Relaxed structures from a DFT study of these cases:
- an N dangling bond (backed by two Ga and one Al) with O in place of the N near the interface of SiO2 on the polar faces of Al0.25Ga0.75N
- an N dangling bond (backed by two Ga and one Al) near the interface of SiO2 on the polar faces of Al0.25Ga0.75N

They can include metastable forms and reference structures, such as a clean host or a free molecule. Learned potentials proposed many of the starting structures, and made any amorphous part.

A periodic cell (Al20Ga59H5N74O74Si33), relaxed in r2SCAN:
265
Lattice="11.4786 0 0 -0.4415 11.4701 0 0.8757 -0.6175 24.9292" pbc="T T T"
N 8.501 7.167 0.49
N 2.301 8.833 0.455
N 4.625 11.057 0.587
N 9.42 4.143 0.682
N 6.24 4.885 0.747
N 3.278 5.695 0.713
N 0.173 6.415 0.705
N 5.423 7.924 0.691
N 10.759 9.555 0.843
N 7.79 10.324 0.847
N 1.876 0.437 0.868
N 10.39 1.147 0.931
N 7.221 1.9 0.868
N 4.112 2.692 0.945
O 1.026 3.376 1.037
Ga 10.302 7.7 1.231
Ga 4.097 9.294 1.22
Ga 3.744 0.84 1.311
Ga 8.034 5.397 1.251
Ga 1.923 7.029 1.271
Ga 7.226 8.51 1.309
Al 1.054 10.074 1.276
Ga 6.793 0.078 1.353
Ga 9.011 2.384 1.409
Ga 2.786 3.969 1.438
Ga 11.147 4.693 1.357
Al 5.015 6.164 1.375
Al 9.496 10.859 1.432
Al 0.602 1.68 1.472
Ga 5.9 3.163 1.498
N 8.036 5.446 3.241
N 10.28 7.718 3.211
N 4.11 9.224 3.223
N 1.106 9.983 3.196
N 6.777 0.085 3.303
N 3.729 0.852 3.286
N 0.626 1.632 3.337
N 11.165 4.692 3.298
N 5.006 6.216 3.276
N 1.976 7.011 3.258
N 7.164 8.481 3.258
N 9.448 10.794 3.307
N 8.975 2.402 3.353
N 5.909 3.202 3.41
N 2.813 3.997 3.369
Ga 1.952 0.324 3.884
Ga 10.326 1.119 3.937
Ga 1.031 3.43 3.942
Ga 9.389 4.207 3.933
Al 6.32 4.974 3.92
Al 3.265 5.748 3.915
Ga 0.167 6.482 3.882
Ga 8.519 7.219 3.892
Al 5.427 7.986 3.866
Al 2.385 8.76 3.882
Ga 10.787 9.501 3.861
Ga 7.666 10.272 3.916
Ga 4.576 11.019 3.92
Ga 7.211 1.871 3.969
Ga 4.124 2.65 3.952
N 1.943 0.339 5.829
N 6.328 4.973 5.817
N 3.236 5.758 5.816
N 8.528 7.246 5.848
N 5.418 8.026 5.78
N 2.408 8.739 5.811
N 10.779 9.513 5.811
N 10.321 1.112 5.872
N 7.193 1.839 5.906
N 4.117 2.649 5.89
N 0.997 3.445 5.879
N 9.444 4.214 5.878
N 0.19 6.452 5.855
N 7.627 10.309 5.875
N 4.603 11.008 5.888
Al 1.931 6.985 6.426
Al 6.769 0.087 6.487
Ga 3.704 0.84 6.484
Ga 0.621 1.623 6.474
Ga 8.983 2.397 6.462
Ga 5.901 3.187 6.492
Ga 2.783 3.959 6.458
Al 11.187 4.697 6.456
Ga 8.082 5.464 6.52
Ga 5.015 6.248 6.506
Ga 10.308 7.744 6.462
Ga 7.18 8.506 6.498
Al 4.145 9.255 6.454
Ga 1.06 10.031 6.46
Ga 9.436 10.779 6.452
N 11.188 4.669 8.342
N 1.934 6.963 8.328
N 6.766 0.107 8.384
N 3.678 0.886 8.439
N 0.655 1.578 8.42
N 8.981 2.385 8.382
N 5.87 3.228 8.447
N 2.815 3.92 8.395
N 10.283 7.772 8.411
N 4.183 9.232 8.37
N 1.073 10.095 8.427
N 9.445 10.767 8.39
N 8.04 5.445 8.474
N 5.065 6.247 8.503
N 7.139 8.482 8.465
Al 4.121 2.677 8.946
Ga 0.123 6.465 8.947
Ga 2.386 8.76 8.925
Ga 10.315 1.103 8.978
Ga 7.212 1.909 9.029
Ga 1.036 3.392 9.041
Ga 9.422 4.167 9.024
Ga 3.278 5.686 9.036
Ga 7.664 10.282 9.007
Ga 4.566 11.043 9.033
Al 1.962 0.37 9.053
Al 6.325 4.951 9.139
Ga 8.52 7.242 9.109
Ga 10.784 9.538 9.081
Al 5.427 8.009 9.155
N 4.091 2.729 10.784
N 10.306 1.12 10.884
N 9.438 4.104 10.935
N 0.159 6.49 10.872
N 2.366 8.688 10.862
N 7.699 10.291 10.926
N 1.996 0.391 11.005
N 7.259 1.916 10.981
N 0.998 3.31 10.988
N 3.208 5.722 11.024
N 4.538 11.024 11.023
N 6.321 4.933 11.101
N 8.542 7.245 11.051
N 10.834 9.579 11.082
Al 1.88 6.954 11.195
N 5.348 8.08 11.15
Ga 6.799 0.114 11.529
Ga 3.809 1.003 11.514
Ga 11.203 4.673 11.525
Ga 9.439 10.832 11.542
Al 0.555 1.54 11.568
Al 9.026 2.369 11.563
Ga 5.824 3.083 11.585
Ga 1.184 10.053 11.585
Ga 2.753 3.892 11.66
Ga 8.166 5.408 11.666
Ga 10.336 7.741 11.749
Ga 7.224 8.541 11.693
Al 3.949 9.337 11.664
Ga 4.98 6.215 11.804
O 5.073 1.974 13.037
O 2.674 9.76 13.114
O 11.718 0.953 13.186
H 2.803 3.783 13.179
O 6.95 -0.063 13.3
O 9.313 2.131 13.256
O 11.396 5.139 13.265
H 10.542 7.856 13.262
O 8.699 5.258 13.382
O 7.529 8.913 13.463
O 4.989 6.034 13.632
O 9.093 11.034 13.749
Si 10.3 1.08 13.967
Si 7.507 10.408 14.05
Si 10.09 5.237 14.192
Si 5.209 2.273 14.648
O 3.271 7.699 14.608
Si 3.007 9.284 14.684
O 6.387 3.414 14.766
O 4.401 10.044 14.91
Si 4.138 6.362 14.961
O 3.736 2.72 15.15
O 10.157 4 15.226
O 2.996 5.234 15.249
O 10.105 6.552 15.177
O 10.629 1.457 15.503
O 5.615 1.018 15.57
O 6.925 10.475 15.571
O 1.156 3.237 15.685
Si 2.69 3.75 15.825
O 1.898 9.551 15.829
O 7.755 5.595 15.89
Si 5.378 10.916 15.861
Si 11.069 2.954 16.016
Si 7.123 4.08 16.061
O 5.04 6.599 16.33
Si 8.953 6.672 16.287
O 8.644 8.271 16.519
O 8.132 3.014 16.74
O 10.929 9.662 16.652
O 5.918 4.281 17.134
Si 0.975 9.396 17.172
O 2.973 3.782 17.395
Si 9.479 9.397 17.353
O 4.881 10.563 17.35
O 10.622 3.065 17.582
O 8.62 10.75 17.63
Si 5.582 5.777 17.658
O 9.467 6.182 17.745
O 1.077 7.933 17.912
Si 9.064 2.972 18.079
O 1.445 10.534 18.251
O 6.914 6.29 18.484
O 4.381 5.647 18.721
Si 3.129 4.612 18.751
Si 5.369 -0.457 18.904
O 8.875 1.594 18.879
Si 8.423 5.787 18.923
O 9.881 8.913 18.853
Si 8.473 0.042 18.96
O 1.822 5.539 18.977
O 4.486 0.894 19.108
O 8.571 4.173 19.067
O 6.898 -0.072 19.162
Si 1.378 7.065 19.278
Si 1.689 -0.369 19.774
O 3.4 3.438 19.815
O 4.445 9.73 19.794
O 2.104 1.181 19.972
O 2.6 7.814 20.023
Si 3.589 1.858 20.079
Si 9.955 9.845 20.19
O 11.19 10.876 20.187
O 8.895 6.508 20.286
O 11.569 6.891 20.267
O 8.656 10.786 20.271
Si 3.267 9.108 20.726
O 2.145 10.269 20.829
Si 10.182 7.129 21.055
O 10.046 8.723 21.329
O 4.356 1.89 21.497
O 5.807 -0.262 22.073
O 3.642 8.657 22.249
Si 5.26 1.15 22.587
O 10.102 6.457 22.559
O 5.359 4.175 23.228
O 6.157 8.632 23.161
O 11.472 4.287 23.266
O 2.766 4.717 23.296
O 1.548 7.313 23.264
O 6.456 1.925 23.373
O 10.2 1.908 23.375
O 8.785 4.097 23.392
O 7.407 6.251 23.4
O 1.559 0.875 23.475
O 4.691 6.6 23.549
Ga 6.025 10.37 23.522
O 8.211 -0.566 23.569
O 8.745 8.328 23.578
Si 2.699 8.378 23.559
O 10.35 10.354 23.635
O 4.148 0.635 23.728
Ga 7.025 3.705 23.726
Ga 1.204 5.553 23.671
Si 8.964 6.74 23.679
O 2.014 9.863 23.698
Si 10.22 3.453 23.788
Si 4.207 5.064 23.832
Si 6.158 7.231 23.842
Ga 11.303 0.602 23.875
Si 2.722 -0.044 24.032
Si 8.875 9.857 24.004
H 8.061 1.252 24.771
H 11.58 9.029 24.751
H 5.078 2.117 24.861

A periodic cell (Al20Ga59H5N74O74Si33, charge +2), relaxed in r2SCAN:
265
Lattice="11.4786 0 0 -0.4415 11.4701 0 0.8757 -0.6175 24.9292" pbc="T T T"
N 8.504 7.164 0.49
N 2.305 8.829 0.454
N 4.629 11.056 0.595
N 9.424 4.14 0.691
N 3.284 5.692 0.717
N 0.177 6.412 0.707
N 5.425 7.923 0.691
N 6.245 4.887 0.751
N 1.885 0.434 0.873
N 10.394 1.141 0.939
N 7.225 1.898 0.874
N 4.115 2.687 0.943
N 10.762 9.549 0.85
N 7.791 10.32 0.855
O 1.031 3.374 1.049
Ga 10.304 7.695 1.228
Ga 4.098 9.29 1.22
Ga 3.749 0.835 1.316
Ga 8.042 5.398 1.253
Ga 1.925 7.028 1.269
Ga 7.229 8.505 1.306
Al 1.058 10.069 1.272
Ga 6.799 0.074 1.356
Ga 9.017 2.381 1.41
Ga 2.791 3.967 1.44
Ga 11.153 4.691 1.356
Al 5.018 6.167 1.378
Al 9.499 10.851 1.431
Al 0.609 1.676 1.468
Ga 5.903 3.162 1.494
N 8.04 5.444 3.249
N 10.282 7.716 3.215
N 4.113 9.223 3.228
N 1.108 9.982 3.2
N 6.78 0.083 3.312
N 3.731 0.852 3.292
N 0.628 1.629 3.342
N 11.169 4.692 3.305
N 5.009 6.215 3.282
N 1.978 7.01 3.262
N 7.167 8.479 3.262
N 9.451 10.791 3.313
N 8.98 2.399 3.362
N 5.911 3.2 3.41
N 2.818 3.995 3.374
Ga 1.956 0.318 3.882
Ga 10.33 1.113 3.937
Ga 1.036 3.428 3.94
Ga 9.393 4.205 3.932
Al 6.322 4.972 3.92
Al 3.268 5.749 3.915
Ga 0.171 6.483 3.88
Ga 8.523 7.218 3.892
Al 5.429 7.985 3.867
Al 2.388 8.759 3.882
Ga 10.792 9.497 3.857
Ga 7.67 10.267 3.915
Ga 4.578 11.015 3.921
Ga 7.212 1.869 3.968
Ga 4.127 2.648 3.952
N 1.941 0.342 5.835
N 6.328 4.974 5.823
N 3.235 5.761 5.822
N 5.418 8.029 5.786
N 2.406 8.743 5.818
N 10.779 9.516 5.816
N 10.321 1.112 5.878
N 7.194 1.84 5.911
N 4.118 2.651 5.895
N 0.999 3.447 5.884
N 9.444 4.215 5.887
N 0.189 6.458 5.862
N 8.529 7.248 5.856
N 7.628 10.309 5.882
N 4.601 11.011 5.892
Al 1.932 6.99 6.427
Al 6.767 0.086 6.486
Ga 3.704 0.843 6.484
Ga 0.621 1.626 6.474
Ga 8.981 2.397 6.462
Ga 5.901 3.189 6.491
Ga 2.786 3.963 6.454
Al 11.19 4.702 6.453
Ga 8.081 5.465 6.516
Ga 5.014 6.251 6.505
Ga 10.308 7.747 6.46
Ga 7.177 8.507 6.497
Al 4.143 9.258 6.457
Ga 1.059 10.034 6.461
Ga 9.434 10.778 6.453
N 11.186 4.68 8.348
N 1.929 6.971 8.338
N 6.764 0.11 8.389
N 3.674 0.893 8.443
N 0.65 1.585 8.425
N 8.978 2.389 8.386
N 2.81 3.927 8.399
N 10.279 7.785 8.421
N 4.18 9.238 8.376
N 1.067 10.102 8.434
N 9.442 10.773 8.398
N 5.867 3.231 8.45
N 8.037 5.452 8.477
N 5.061 6.252 8.507
N 7.136 8.487 8.473
Al 4.119 2.679 8.945
Ga 0.126 6.473 8.943
Ga 2.384 8.771 8.933
Ga 10.315 1.106 8.985
Ga 7.208 1.912 9.03
Ga 1.036 3.394 9.033
Ga 9.419 4.171 9.019
Ga 3.276 5.694 9.035
Ga 7.664 10.288 9.015
Ga 4.561 11.048 9.037
Al 1.962 0.376 9.062
Al 6.317 4.955 9.137
Ga 8.518 7.246 9.103
Ga 10.788 9.549 9.093
Al 5.42 8.014 9.161
N 4.074 2.748 10.789
N 10.295 1.129 10.889
N 9.436 4.112 10.934
N 0.142 6.516 10.88
N 2.359 8.703 10.87
N 7.695 10.3 10.933
N 1.991 0.409 11.013
N 7.25 1.925 10.982
N 0.979 3.324 10.987
N 3.196 5.733 11.029
N 4.528 11.036 11.025
N 6.312 4.939 11.101
N 8.529 7.26 11.055
N 10.83 9.601 11.113
Al 1.874 6.975 11.207
N 5.34 8.089 11.158
Ga 6.783 0.123 11.532
Ga 3.804 1.016 11.539
Ga 11.194 4.689 11.525
Al 0.546 1.548 11.576
Al 9.011 2.376 11.575
Ga 5.816 3.092 11.594
Ga 2.745 3.91 11.638
Ga 1.194 10.077 11.626
Ga 9.422 10.848 11.588
Ga 8.14 5.418 11.662
Ga 10.319 7.758 11.729
Ga 7.203 8.556 11.706
Al 3.939 9.353 11.675
Ga 4.971 6.23 11.816
O 5.054 1.966 13.024
O 2.64 9.798 13.11
O 11.704 0.955 13.188
H 2.72 3.788 13.172
O 6.942 -0.05 13.299
O 9.312 2.153 13.262
O 11.388 5.157 13.261
H 10.463 7.879 13.271
O 8.703 5.238 13.365
O 7.527 8.932 13.467
O 4.982 6.024 13.631
O 9.08 11.053 13.744
Si 10.293 1.098 13.98
Si 7.49 10.426 14.065
Si 10.088 5.241 14.199
O 3.257 7.711 14.543
Si 5.187 2.279 14.641
O 6.375 3.411 14.743
Si 2.987 9.293 14.678
O 4.39 10.044 14.884
Si 4.113 6.376 14.95
O 3.709 2.749 15.104
O 10.078 6.581 15.144
O 10.158 4.023 15.238
O 2.962 5.252 15.221
O 10.62 1.476 15.51
O 5.571 1.022 15.565
O 6.898 10.494 15.576
O 1.144 3.251 15.694
Si 2.676 3.771 15.822
O 7.74 5.609 15.84
O 1.889 9.544 15.829
Si 5.343 10.92 15.86
Si 11.063 2.966 16.039
Si 7.105 4.093 16.04
O 5.001 6.622 16.32
Si 8.92 6.693 16.271
O 8.627 8.291 16.494
O 10.919 9.66 16.638
O 8.12 3.037 16.722
O 5.897 4.308 17.101
Si 0.961 9.395 17.173
Si 9.468 9.409 17.343
O 4.831 10.556 17.339
O 2.99 3.803 17.381
O 10.601 3.083 17.592
Si 5.561 5.798 17.646
O 8.616 10.767 17.612
O 9.446 6.188 17.715
O 1.065 7.931 17.906
Si 9.037 2.986 18.075
O 1.427 10.532 18.25
O 6.904 6.313 18.449
Si 3.123 4.623 18.749
O 4.376 5.657 18.723
O 9.86 8.918 18.841
Si 5.344 -0.451 18.89
Si 8.453 0.05 18.941
O 8.844 1.606 18.866
Si 8.405 5.802 18.905
O 1.812 5.544 18.97
O 6.876 -0.069 19.123
O 4.466 0.904 19.092
O 8.54 4.189 19.055
Si 1.368 7.069 19.274
Si 1.663 -0.368 19.772
O 3.384 3.442 19.808
O 4.43 9.753 19.808
O 2.079 1.183 19.962
O 2.591 7.818 20.021
Si 3.561 1.86 20.059
Si 9.927 9.851 20.18
O 11.165 10.879 20.185
O 8.883 6.518 20.267
O 11.559 6.903 20.264
O 8.628 10.792 20.254
Si 3.247 9.116 20.722
O 2.12 10.273 20.833
Si 10.167 7.138 21.043
O 10.014 8.73 21.323
O 4.322 1.875 21.487
O 5.869 -0.229 22.071
O 3.634 8.677 22.251
O 10.095 6.46 22.548
Si 5.239 1.159 22.571
O 5.362 4.165 23.227
O 6.141 8.633 23.164
O 11.479 4.277 23.271
O 2.767 4.697 23.306
O 1.553 7.302 23.263
O 10.19 1.9 23.396
O 6.426 1.957 23.356
O 8.8 4.105 23.394
O 7.405 6.239 23.403
O 1.564 0.884 23.497
O 4.699 6.583 23.538
Ga 6.027 10.367 23.538
O 8.211 -0.564 23.581
O 8.727 8.323 23.586
Si 2.692 8.377 23.556
O 4.159 0.594 23.71
Ga 7.044 3.751 23.727
Ga 1.208 5.547 23.665
Si 8.966 6.735 23.673
O 1.991 9.854 23.713
O 10.352 10.346 23.651
Si 10.228 3.449 23.794
Si 4.203 5.057 23.839
Si 6.159 7.229 23.84
Ga 11.305 0.596 23.869
Si 2.72 -0.055 24.036
Si 8.874 9.852 24.008
H 8.083 1.245 24.777
H 11.583 9.023 24.758
H 5.077 2.113 24.859

A periodic cell (Al20Ga59H5N74O74Si33, charge +1, net moment 1 μB), relaxed in r2SCAN:
265
Lattice="11.4786 0 0 -0.4415 11.4701 0 0.8757 -0.6175 24.9292" pbc="T T T"
N 8.504 7.167 0.488
N 2.304 8.831 0.451
N 4.629 11.056 0.592
N 9.424 4.142 0.682
N 6.245 4.887 0.745
N 3.284 5.692 0.713
N 0.177 6.413 0.703
N 5.426 7.923 0.688
N 10.761 9.552 0.846
N 7.793 10.323 0.848
N 1.882 0.435 0.867
N 10.393 1.143 0.932
N 7.225 1.899 0.868
N 4.114 2.687 0.939
O 1.03 3.374 1.04
Ga 10.306 7.698 1.229
Ga 4.098 9.291 1.221
Ga 3.747 0.836 1.317
Ga 8.043 5.397 1.253
Ga 1.925 7.027 1.269
Ga 7.23 8.509 1.308
Al 1.056 10.071 1.275
Ga 6.8 0.077 1.357
Ga 9.017 2.383 1.41
Ga 2.788 3.966 1.44
Ga 11.152 4.692 1.357
Al 5.019 6.166 1.376
Al 9.499 10.856 1.433
Al 0.605 1.678 1.471
Ga 5.903 3.162 1.492
N 8.04 5.444 3.242
N 10.284 7.716 3.212
N 4.114 9.223 3.224
N 1.11 9.981 3.197
N 6.781 0.084 3.306
N 3.732 0.85 3.288
N 0.63 1.63 3.338
N 11.169 4.69 3.3
N 5.01 6.214 3.277
N 1.98 7.009 3.258
N 7.168 8.48 3.258
N 9.452 10.792 3.309
N 8.979 2.4 3.355
N 5.912 3.2 3.406
N 2.818 3.995 3.37
Ga 1.955 0.321 3.883
Ga 10.33 1.117 3.937
Ga 1.034 3.428 3.942
Ga 9.394 4.205 3.932
Al 6.324 4.971 3.918
Al 3.268 5.747 3.914
Ga 0.171 6.481 3.88
Ga 8.524 7.218 3.891
Al 5.431 7.985 3.865
Al 2.388 8.759 3.881
Ga 10.791 9.499 3.859
Ga 7.671 10.269 3.916
Ga 4.58 11.016 3.921
Ga 7.214 1.87 3.968
Ga 4.128 2.648 3.951
N 1.946 0.338 5.831
N 6.331 4.971 5.817
N 3.239 5.757 5.818
N 5.422 8.025 5.781
N 2.41 8.739 5.813
N 10.783 9.512 5.814
N 10.324 1.11 5.875
N 7.197 1.837 5.907
N 4.121 2.647 5.891
N 1.001 3.443 5.881
N 9.447 4.213 5.881
N 0.193 6.452 5.858
N 8.532 7.245 5.85
N 7.631 10.307 5.878
N 4.606 11.007 5.889
Al 1.935 6.985 6.425
Al 6.772 0.085 6.485
Ga 3.707 0.838 6.483
Ga 0.624 1.621 6.474
Ga 8.985 2.396 6.461
Ga 5.904 3.185 6.49
Ga 2.787 3.958 6.455
Al 11.191 4.697 6.454
Ga 8.085 5.462 6.515
Ga 5.018 6.247 6.503
Ga 10.311 7.744 6.459
Ga 7.182 8.505 6.495
Al 4.148 9.254 6.453
Ga 1.064 10.03 6.459
Ga 9.439 10.777 6.452
N 11.191 4.671 8.345
N 1.937 6.963 8.331
N 6.77 0.105 8.386
N 3.68 0.886 8.44
N 0.658 1.577 8.422
N 8.984 2.384 8.385
N 5.873 3.226 8.448
N 2.817 3.92 8.395
N 10.285 7.775 8.415
N 4.187 9.231 8.371
N 1.075 10.095 8.43
N 9.448 10.767 8.394
N 8.042 5.445 8.474
N 5.068 6.246 8.503
N 7.142 8.481 8.468
Al 4.124 2.674 8.944
Ga 0.13 6.466 8.942
Ga 2.389 8.763 8.926
Ga 10.32 1.102 8.981
Ga 7.214 1.907 9.029
Ga 1.041 3.389 9.036
Ga 9.424 4.167 9.018
Ga 3.282 5.685 9.033
Ga 7.669 10.282 9.009
Ga 4.567 11.042 9.032
Al 1.966 0.37 9.057
Al 6.324 4.949 9.134
Ga 8.524 7.241 9.102
Ga 10.791 9.54 9.085
Al 5.428 8.008 9.155
N 4.088 2.732 10.784
N 10.306 1.12 10.887
N 9.445 4.102 10.937
N 0.157 6.499 10.874
N 2.369 8.692 10.863
N 7.703 10.29 10.929
N 1.999 0.396 11.009
N 7.259 1.915 10.982
N 0.994 3.312 10.985
N 3.208 5.723 11.024
N 4.538 11.025 11.023
N 6.321 4.93 11.099
N 8.541 7.246 11.052
N 10.838 9.587 11.097
Al 1.885 6.96 11.195
N 5.35 8.08 11.152
Ga 6.795 0.113 11.529
Ga 3.811 1.006 11.525
Ga 11.21 4.678 11.521
Al 0.556 1.54 11.573
Al 9.021 2.365 11.572
Ga 5.823 3.08 11.587
Ga 1.196 10.061 11.605
Ga 9.436 10.835 11.563
Ga 2.756 3.896 11.652
Ga 8.152 5.413 11.658
Ga 10.336 7.745 11.735
Ga 7.217 8.545 11.697
Al 3.949 9.341 11.666
Ga 4.977 6.219 11.808
O 5.066 1.963 13.031
O 2.659 9.772 13.11
O 11.717 0.95 13.188
H 2.773 3.782 13.176
O 6.952 -0.067 13.298
O 9.318 2.136 13.262
O 11.396 5.143 13.261
H 10.506 7.863 13.263
O 8.709 5.222 13.367
O 7.537 8.913 13.463
O 4.993 6.026 13.63
O 9.092 11.037 13.747
Si 10.302 1.082 13.974
Si 7.504 10.407 14.055
Si 10.099 5.229 14.198
Si 5.202 2.265 14.644
O 3.266 7.697 14.575
Si 2.998 9.281 14.678
O 6.385 3.403 14.754
O 4.396 10.037 14.895
Si 4.131 6.363 14.954
O 3.73 2.723 15.134
O 10.167 4.006 15.237
O 2.987 5.235 15.234
O 10.085 6.563 15.15
O 10.629 1.459 15.508
O 5.602 1.01 15.567
O 6.915 10.471 15.571
O 1.157 3.235 15.689
Si 2.69 3.752 15.823
O 1.891 9.54 15.824
O 7.749 5.593 15.854
Si 5.365 10.908 15.858
Si 11.074 2.951 16.03
Si 7.116 4.078 16.05
O 5.026 6.605 16.323
Si 8.934 6.676 16.274
O 8.633 8.274 16.504
O 10.921 9.654 16.642
O 8.133 3.021 16.731
O 5.912 4.288 17.117
Si 0.966 9.39 17.167
Si 9.471 9.397 17.345
O 4.861 10.549 17.342
O 2.983 3.789 17.389
O 10.619 3.066 17.589
Si 5.576 5.782 17.65
O 8.614 10.752 17.619
O 9.458 6.176 17.723
O 1.07 7.928 17.906
Si 9.057 2.973 18.077
O 1.434 10.528 18.244
O 6.914 6.295 18.462
Si 3.128 4.617 18.748
O 4.383 5.648 18.721
O 9.866 8.909 18.843
Si 5.355 -0.454 18.891
Si 8.461 0.042 18.948
O 8.866 1.594 18.871
Si 8.419 5.788 18.911
O 1.82 5.541 18.972
O 6.885 -0.063 19.14
O 4.471 0.898 19.087
O 8.561 4.176 19.06
Si 1.375 7.066 19.274
Si 1.671 -0.371 19.764
O 3.393 3.439 19.811
O 4.438 9.749 19.805
O 2.085 1.181 19.953
O 2.597 7.818 20.018
Si 3.568 1.855 20.056
Si 9.937 9.843 20.18
O 11.173 10.874 20.175
O 8.894 6.508 20.272
O 11.567 6.895 20.264
O 8.637 10.781 20.259
Si 3.254 9.114 20.722
O 2.129 10.273 20.826
Si 10.177 7.131 21.047
O 10.03 8.723 21.323
O 4.328 1.867 21.482
O 5.863 -0.238 22.072
O 3.637 8.674 22.249
Si 5.241 1.153 22.572
O 10.1 6.459 22.553
O 5.363 4.165 23.224
O 6.144 8.632 23.159
O 6.43 1.952 23.349
O 11.478 4.281 23.262
O 2.77 4.701 23.3
O 1.556 7.302 23.256
O 10.197 1.903 23.381
O 8.799 4.101 23.384
O 7.408 6.242 23.4
O 1.564 0.879 23.481
O 4.702 6.583 23.536
Ga 6.027 10.365 23.542
O 8.211 -0.564 23.573
O 8.732 8.326 23.579
Si 2.693 8.377 23.556
O 10.351 10.35 23.634
O 4.157 0.596 23.709
Ga 7.044 3.747 23.727
Ga 1.208 5.546 23.668
Si 8.967 6.74 23.676
O 1.995 9.855 23.704
Si 10.229 3.449 23.788
Si 4.205 5.057 23.837
Si 6.161 7.23 23.84
Ga 11.306 0.598 23.874
Si 2.718 -0.054 24.033
Si 8.877 9.856 24.004
H 8.081 1.246 24.771
H 11.581 9.028 24.754
H 5.072 2.114 24.855
